Relaxed surfaces of ScInIr2 (Fm-3m)

Miller indices refer to the conventional cell with roughly a = 6.4 Å. A slab's termination, or an adsorbate's site, needn't be the most stable one. Unless it was free, the lattice is the bulk crystal's, which may come from another functional.

A (110) slab (7 In, 14 Ir and 7 Sc atoms), relaxed in r2SCAN:
28
Lattice="4.5371 0 0 0 6.4165 0 0 0 28.5114" pbc="T T F"
In 0 3.208 7.074
Sc 0 0 7.432
Ir 2.269 1.782 7.626
Ir 2.269 4.635 7.626
In 2.269 0 9.688
Ir 0 1.605 9.68
Ir 0 4.811 9.68
Sc 2.269 3.208 9.768
Sc 0 0 11.944
Ir 2.269 1.592 12.012
In 0 3.208 11.971
Ir 2.269 4.825 12.012
In 2.269 0 14.256
Ir 0 1.601 14.256
Sc 2.269 3.208 14.256
Ir 0 4.816 14.256
Ir 2.269 1.592 16.5
In 0 3.208 16.541
Ir 2.269 4.825 16.5
Sc 0 0 16.567
Sc 2.269 3.208 18.744
In 2.269 0 18.824
Ir 0 1.605 18.832
Ir 0 4.811 18.832
Ir 2.269 1.782 20.886
Ir 2.269 4.635 20.886
Sc 0 0 21.079
In 0 3.208 21.438

A (331) slab (14 In, 28 Ir and 14 Sc atoms), relaxed in r2SCAN:
56
Lattice="9.0743 0 0 2.2686 9.8885 0 0 0 25.2043" pbc="T T F"
Sc 2.267 9.574 7.648
In 2.276 6.488 7.768
In 6.792 6.703 7.979
Ir 4.428 8.037 8.15
Ir 9.176 8.032 8.152
Ir 4.508 5.284 8.748
Ir 9.095 5.319 8.727
Sc 2.236 3.625 8.868
Sc 6.83 3.662 8.872
Ir 9.07 1.975 9.344
In 2.351 0.539 9.389
In 6.72 0.542 9.393
Ir 4.536 2.135 9.464
Ir 6.805 8.838 9.93
Ir 2.268 8.826 10.107
Sc 4.518 7.244 10.518
Sc 9.092 7.257 10.529
Ir 6.814 5.661 10.739
Ir 2.259 5.666 10.801
In 9.07 4.124 11.156
In 4.542 4.163 11.21
Ir 2.258 2.588 11.42
Ir 6.816 2.576 11.431
Sc 4.539 1.043 11.831
Sc 9.072 1.053 11.84
Ir 4.509 9.422 12.14
Ir 9.101 9.436 12.151
In 6.807 7.845 12.514
In 2.268 7.769 12.69
Ir 4.566 6.192 13.065
Ir 9.048 6.178 13.053
Sc 2.267 4.682 13.373
Sc 6.808 4.672 13.364
Ir 4.548 3.137 13.784
Ir 9.064 3.149 13.773
In 2.264 1.562 13.994
In 6.81 1.601 14.049
Ir 4.547 0.059 14.403
Ir 9.066 0.064 14.465
Sc 4.556 8.37 14.687
Sc 9.056 8.357 14.676
Ir 6.806 6.787 15.098
Ir 2.269 6.776 15.274
Ir 2.269 3.59 15.74
In 4.454 5.186 15.815
In 9.16 5.183 15.811
Ir 6.81 3.75 15.861
Sc 4.57 2.1 16.336
Sc 9.05 2.063 16.333
Ir 2.297 0.441 16.456
Ir 6.785 0.406 16.478
Ir 4.647 7.577 17.054
Ir 8.972 7.582 17.053
In 2.282 8.91 17.225
In 6.798 9.126 17.436
Sc 6.808 6.04 17.556

A (210) slab (16 In, 32 Ir and 16 Sc atoms), relaxed in r2SCAN:
64
Lattice="6.4165 0 0 0 14.3477 0 0 0 26.3782" pbc="T T F"
In 3.208 4.324 7.521
Sc 3.208 11.2 7.578
Ir 1.726 2.226 8.423
Ir 4.691 2.226 8.423
Ir 1.302 9.591 8.427
Ir 5.114 9.591 8.427
In 0 7.147 8.501
In 3.208 14.329 8.612
Sc 0 0.091 8.772
Sc 3.208 7.443 8.802
Ir 1.59 5.234 9.514
Ir 4.827 5.234 9.514
Ir 1.612 12.268 9.463
Ir 4.805 12.268 9.463
In 0 3.055 10.283
Sc 3.208 2.959 10.385
In 3.208 10.122 10.403
Sc 0 10.144 10.551
Ir 1.58 0.739 10.96
Ir 4.837 0.739 10.96
Ir 1.603 7.93 11.001
Ir 4.813 7.93 11.001
In 0 12.923 11.649
Sc 3.208 12.956 11.606
In 3.208 5.747 11.676
Sc 0 5.8 11.695
Ir 1.576 3.611 12.521
Ir 4.841 3.611 12.521
Ir 1.617 10.8 12.597
Ir 4.8 10.8 12.597
In 3.208 1.44 13.144
Sc 0 1.442 13.161
In 0 8.603 13.234
Sc 3.208 8.602 13.217
Ir 1.592 13.591 13.781
Ir 4.825 13.591 13.781
Ir 1.632 6.432 13.857
Ir 4.784 6.432 13.857
Sc 3.208 4.244 14.683
In 0 4.297 14.702
In 3.208 11.468 14.729
Sc 0 11.435 14.772
Ir 1.605 2.113 15.377
Ir 4.811 2.113 15.377
Ir 1.628 9.304 15.418
Ir 4.788 9.304 15.418
Sc 3.208 14.247 15.828
Sc 0 7.084 15.993
In 0 14.269 15.976
In 3.208 6.989 16.095
Ir 1.618 4.809 16.864
Ir 4.798 4.809 16.864
Ir 1.596 12.123 16.916
Ir 4.82 12.123 16.916
Sc 0 2.6 17.576
Sc 3.208 9.953 17.606
In 0 10.062 17.766
In 3.208 2.896 17.877
Ir 1.906 0.452 17.951
Ir 4.51 0.452 17.951
Ir 1.482 7.817 17.955
Ir 4.934 7.817 17.955
Sc 0 13.191 18.8
In 0 5.72 18.857

A (100) slab (10 In, 20 Ir and 10 Sc atoms), relaxed in r2SCAN:
40
Lattice="6.4165 0 0 0 6.4165 0 0 0 30.9412" pbc="T T F"
Ir 1.604 1.604 7.765
Ir 1.604 4.812 7.765
Sc 0.049 0 9.041
In 3.349 0 8.961
Sc 3.159 3.208 9.041
In 6.275 3.208 8.961
Ir 4.812 1.604 10.634
Ir 4.812 4.812 10.634
Ir 1.604 1.604 10.659
Ir 1.604 4.812 10.659
Sc 3.198 0 12.246
Sc 0.01 3.208 12.246
In 6.403 0 12.258
In 3.222 3.208 12.258
Ir 1.604 1.604 13.861
Ir 4.812 1.604 13.869
Ir 1.604 4.812 13.861
Ir 4.812 4.812 13.869
Sc -0.001 0 15.471
In 3.209 0 15.471
Sc 3.209 3.208 15.471
In 6.416 3.208 15.471
Ir 1.604 1.604 17.081
Ir 4.812 1.604 17.072
Ir 1.604 4.812 17.081
Ir 4.812 4.812 17.072
Sc 3.198 0 18.695
In 6.403 0 18.683
Sc 0.01 3.208 18.695
In 3.222 3.208 18.683
Ir 1.604 1.604 20.283
Ir 4.812 1.604 20.307
Ir 1.604 4.812 20.283
Ir 4.812 4.812 20.307
Sc 0.049 0 21.901
Sc 3.159 3.208 21.901
In 3.349 0 21.981
In 6.275 3.208 21.981
Ir 1.604 1.604 23.176
Ir 1.604 4.812 23.176
